Relaxed surfaces of Fe6Al2B (P-62m)

Miller indices refer to the conventional cell with roughly a = 6.4 Å, c = 2.9 Å. A slab's termination, or an adsorbate's site, needn't be the most stable one. Unless it was free, the lattice is the bulk crystal's, which may come from another functional.

A (10-11) slab (16 Al, 8 B and 48 Fe atoms, net moment 118.6 μB), relaxed in r2SCAN:
72
Lattice="6.4349 0 0 0 12.5569 0 0 0 24.4075" pbc="T T F"
Fe 4.489 0.457 7.525
Fe 5.463 2.635 7.591
Fe 2.109 8.587 7.571
Al 3.342 10.828 7.735
Al 0.287 4.771 7.807
Fe 4.244 5.018 7.995
Fe 0.893 11.327 7.965
B 0.017 0.736 8.337
Fe 2.201 0.653 8.408
B 3.288 6.87 8.392
Fe 5.492 6.982 8.432
Al 3.126 2.906 8.476
Al 6.293 9.248 8.576
Fe 3.934 8.774 9.061
Fe 0.776 2.617 9.159
Fe 2.164 5.176 9.271
Fe 5.29 11.459 9.267
Fe 1.639 7.582 9.621
Fe 4.878 1.401 9.702
Fe 1.959 10.072 9.917
Fe 5.178 3.806 9.988
Fe 0.742 0.208 10.295
Fe 4.026 6.434 10.329
Al 0.043 5.89 10.465
Al 3.21 12.203 10.459
Fe 2.381 1.996 10.916
B 3.167 8.267 10.911
Fe 5.58 8.284 10.892
B 6.395 2.022 10.997
Al 6.395 10.614 11.325
Al 3.182 4.311 11.374
Fe 0.762 3.833 11.633
Fe 3.965 10.104 11.551
Fe 5.241 0.223 11.875
Fe 2.045 6.49 11.873
Fe 1.627 8.934 12.15
Fe 4.844 2.673 12.257
Fe 5.262 5.116 12.535
Fe 2.024 11.383 12.532
Fe 3.98 7.773 12.774
Fe 0.748 1.503 12.857
Al 6.399 7.296 13.033
Al 3.178 0.992 13.082
B 3.178 9.584 13.411
Fe 2.362 3.322 13.516
B 6.384 3.34 13.496
Fe 5.598 9.61 13.491
Al 3.26 5.716 13.943
Al 6.427 11.961 13.948
Fe 0.809 5.172 14.079
Fe 3.96 11.399 14.112
Fe 1.961 7.801 14.42
Fe 5.177 1.535 14.491
Fe 1.661 10.206 14.706
Fe 4.856 4.025 14.786
Fe 2.073 0.148 15.14
Fe 5.381 6.431 15.137
Fe 3.993 8.99 15.249
Fe 0.716 2.833 15.346
Al 3.076 2.359 15.832
Al 6.344 8.701 15.932
Fe 2.275 4.624 15.975
B 0.071 4.737 16.016
Fe 5.419 10.954 16
B 3.235 10.871 16.07
Fe 4.11 0.28 16.442
Fe 1.026 6.588 16.413
Al 3.505 6.835 16.601
Al 0.125 0.778 16.672
Fe 5.326 3.02 16.837
Fe 2.245 8.972 16.817
Fe 1.272 11.149 16.882

A (21-31) slab (14 Al, 7 B and 42 Fe atoms, net moment 105 μB), relaxed in r2SCAN with the first 25 atoms held:
63
Lattice="7.0549 0 0 -0.5638 8.6338 0 0 0 25.4428" pbc="T T F"
Fe 0.968 4.511 10.646
Fe 4.258 6.663 10.721
Al 5.306 1.823 10.807
Fe 3.072 2.929 11.053
B 2.964 5.037 11.091
Fe 0.718 2.086 11.234
Al 0.622 8.251 11.374
Fe 3.652 0.082 11.562
Fe 6.27 6.323 12.178
Fe 2.153 6.526 12.349
Fe 6.007 0.044 12.423
Al 6.491 3.838 12.509
Fe 4.258 4.944 12.756
B 4.149 7.052 12.793
Fe 1.903 4.101 12.937
Al 2.371 1.631 13.077
Fe 4.838 2.097 13.265
Fe 0.401 8.338 13.88
Fe 0.138 2.059 14.126
Fe 3.339 8.541 14.051
Al 0.622 5.853 14.212
B 5.898 0.432 14.496
Fe 5.443 6.958 14.458
Fe 3.088 6.116 14.639
Al 3.556 3.646 14.779
Fe 2.666 0.286 7.25
Al 2.35 6.359 7.196
Fe 1.856 2.67 7.371
Fe 5.59 1.031 7.503
B 0.659 0.909 7.729
Fe 0.145 7.483 7.712
Al 5.297 4.044 7.782
Fe 4.689 6.456 8.132
Fe 0.684 4.725 8.236
Fe 3.84 2.279 8.769
Fe -0.158 2.505 8.898
Fe 3.1 4.682 8.947
Al 3.58 8.427 9.12
Fe 1.897 0.922 9.416
B 1.805 3.056 9.417
Fe 6.596 0.062 9.499
Al 6.496 6.224 9.719
Fe 1.919 6.703 9.813
Fe 5.077 4.292 10.436
Fe 6.013 4.12 15.015
Fe 2.187 1.7 15.611
Fe 5.052 1.916 15.789
Fe 1.337 4.047 15.763
Al 1.802 7.863 15.911
Fe 0.115 0.294 16.15
B 0.037 2.425 16.155
Fe 4.223 8.136 16.3
Al 4.759 5.672 16.596
Fe 0.237 6.099 16.786
Fe 3.318 3.743 17.248
Fe 6.301 3.88 17.478
Fe 2.49 6.13 17.575
Al 3.581 1.194 17.809
Fe 1.323 2.365 17.817
B 1.302 4.48 17.788
Fe 6.113 1.46 17.946
Fe 0.864 8.492 18.11
Al 5.659 7.557 18.22

A (20-21) slab (12 Al, 6 B and 36 Fe atoms, net moment 89.9 μB), relaxed in r2SCAN with the first 20 atoms held:
54
Lattice="6.4349 0 0 3.2174 8.0317 0 0 0 25.7322" pbc="T T F"
Fe 5.272 6.604 10.636
Fe 4.897 4.165 11.083
Fe 5.272 1.726 11.53
Al 3.217 7.537 11.752
Fe 7.204 3.241 12.042
Fe 2.326 5.206 12.086
B 6.435 5.206 12.086
Fe 7.204 7.172 12.13
Al 3.217 2.876 12.421
Fe 2.055 0.655 12.643
Fe 4.897 6.248 13.09
Fe 5.272 3.809 13.537
Al 6.435 1.587 13.758
Fe 7.204 5.323 14.049
Fe 3.987 1.223 14.137
B 6.435 7.289 14.093
Fe 8.761 7.289 14.093
Al 3.217 4.959 14.427
Fe 2.055 2.737 14.649
Fe 1.679 0.298 15.096
Fe 4.578 0.621 7.396
Al 3.297 3.191 7.537
Fe 8.295 5.238 7.859
Fe 7.162 3.027 8.091
Al 6.34 6.722 8.148
Fe 3.875 7.062 8.092
Fe 2.188 1.016 8.183
B 6.481 0.993 8.185
Fe 5.24 4.535 8.647
Fe 4.928 2.159 9.105
Fe 8.432 7.628 9.469
Al 3.245 5.422 9.811
Fe 2.306 3.125 10.029
Fe 0.766 1.181 10.117
B 6.469 3.172 10.085
Fe 7.198 5.152 10.089
Al 3.239 0.791 10.405
Fe 5.298 5.867 15.537
Al 6.49 3.668 15.787
B 3.219 1.313 16.105
Fe 5.535 1.325 16.124
Fe 4.01 3.28 16.05
Fe 7.211 7.346 16.07
Al 3.255 7.029 16.404
Fe 2.094 4.782 16.754
Fe 1.703 2.347 17.171
Fe 5.305 7.91 17.523
Al 6.43 5.628 17.926
Fe 5.426 3.337 18.008
B 3.275 3.442 17.994
Fe 3.954 1.428 18.064
Fe 3.949 5.373 18.16
Fe 8.211 7.22 18.3
Al 6.522 1.093 18.591

A (31-40) slab (14 Al, 7 B and 42 Fe atoms, net moment 105.7 μB), relaxed in r2SCAN with the first 30 atoms held:
63
Lattice="2.8919 0 0 0 23.2013 0 0 0 27.3239" pbc="T T F"
Al 0 2.677 11.322
Fe 1.446 10.235 11.278
Fe 0 5.18 11.4
Fe 1.446 20.352 11.707
B 1.446 12.493 11.837
Fe 0 18.313 11.905
Fe 0 13.986 12.207
Al 0 22.309 12.352
Fe 1.446 6.892 12.526
Fe 1.446 16.482 12.824
Al 0 8.924 12.867
Fe 0 11.426 12.945
Fe 1.446 3.397 13.252
B 1.446 18.74 13.383
Fe 0 1.358 13.45
Fe 0 20.233 13.752
Al 0 5.354 13.898
Fe 1.446 13.138 14.071
Al 0 15.17 14.413
Fe 1.446 22.728 14.37
Fe 0 17.673 14.491
Fe 1.446 9.644 14.798
B 1.446 1.785 14.928
Fe 0 7.605 14.996
Fe 0 3.278 15.298
Al 0 11.601 15.443
Fe 1.446 19.385 15.617
Fe 1.446 5.774 15.915
Fe 0 0.718 16.037
Al 0 21.417 15.959
Fe 1.446 1.502 7.19
Fe 0 22.709 7.315
Al 0 3.578 7.52
Fe 1.446 20.979 8.32
Fe 1.446 7.794 8.705
Fe 0 5.807 8.848
B 1.446 23.167 8.808
Fe 0 1.494 9.137
Al 0 9.879 9.116
Fe 1.446 3.951 9.65
Al 0 19.352 9.681
Fe 0 22.067 9.911
B 1.446 6.24 10.321
Fe 1.446 14.102 10.267
Fe 0 12.086 10.366
Al 0 16.204 10.607
Fe 0 7.771 10.661
Fe 1.446 0.639 10.997
Fe 1.446 15.997 16.317
B 1.446 8.059 16.44
Fe 0 13.858 16.486
Fe 0 9.56 16.864
Fe 1.446 2.427 17.069
Al 0 17.994 17.115
Fe 1.446 11.985 17.48
Al 0 4.455 17.648
Fe 0 6.996 17.557
B 1.446 14.281 17.883
Fe 0 15.74 18.349
Fe 1.446 8.694 18.612
Fe 0 13.281 19.053
Al 0 10.706 19.231
Fe 1.446 14.913 20.093
